Relaxed structures from a DFT study of a free-standing 1.12 nm thick (10-10) film of MoP (P-6m2); 8 atomic layers, unlike faces with the top one P-terminated, with 9.7 H atoms/nm² adsorbed in an ordered layer on the top face

They can include metastable forms, forms that only their symmetry keeps from distorting, and reference structures, such as a clean host or a free molecule. Many lattices were held, and may come from another functional.

A film (1 H, 4 Mo and 4 P atoms), relaxed in PBEsol:
9
Lattice="3.1801 0 0 0 3.2359 0 0 0 24.3" pbc="T T F"
Mo 0.017 1.624 7.836
P 1.607 0.007 8.468
Mo 0.015 0.007 10.357
P 1.604 1.625 11.285
Mo 0.013 1.624 13.167
P 1.602 0.007 14.075
H 0.032 1.624 15.069
Mo 0.008 0.007 15.954
P 1.598 1.624 17.107

A film (1 H, 4 Mo and 4 P atoms), relaxed in PBEsol:
9
Lattice="3.1801 0 0 0 3.2359 0 0 0 24.3" pbc="T T F"
Mo 0.038 1.684 7.709
P 1.628 0.064 8.344
Mo 0.037 0.067 10.223
P 1.627 1.69 11.175
Mo 0.035 1.692 13.043
P 1.622 0.078 13.945
Mo 0.04 0.099 15.755
P 1.609 1.693 16.84
H 0.39 0.544 17.47

A film (1 H, 4 Mo and 4 P atoms), relaxed in PBEsol:
9
Lattice="3.1801 0 0 0 3.2359 0 0 0 24.3" pbc="T T F"
Mo 0.015 1.798 7.508
P 1.605 0.18 8.139
Mo 0.015 0.18 10.021
P 1.605 1.798 10.967
Mo 0.015 1.798 12.834
P 1.605 0.18 13.727
Mo 0.015 0.18 15.535
P 1.605 1.798 16.617
H 1.605 1.798 18.047

A film (1 H, 4 Mo and 4 P atoms), relaxed in r2SCAN:
9
Lattice="3.1801 0 0 0 3.2359 0 0 0 24.3" pbc="T T F"
Mo 0.015 1.798 7.442
P 1.605 0.18 8.082
Mo 0.015 0.18 9.978
P 1.605 1.798 10.952
Mo 0.015 1.798 12.842
P 1.605 0.18 13.753
Mo 0.015 0.18 15.58
P 1.605 1.798 16.676
H 1.605 1.798 18.09
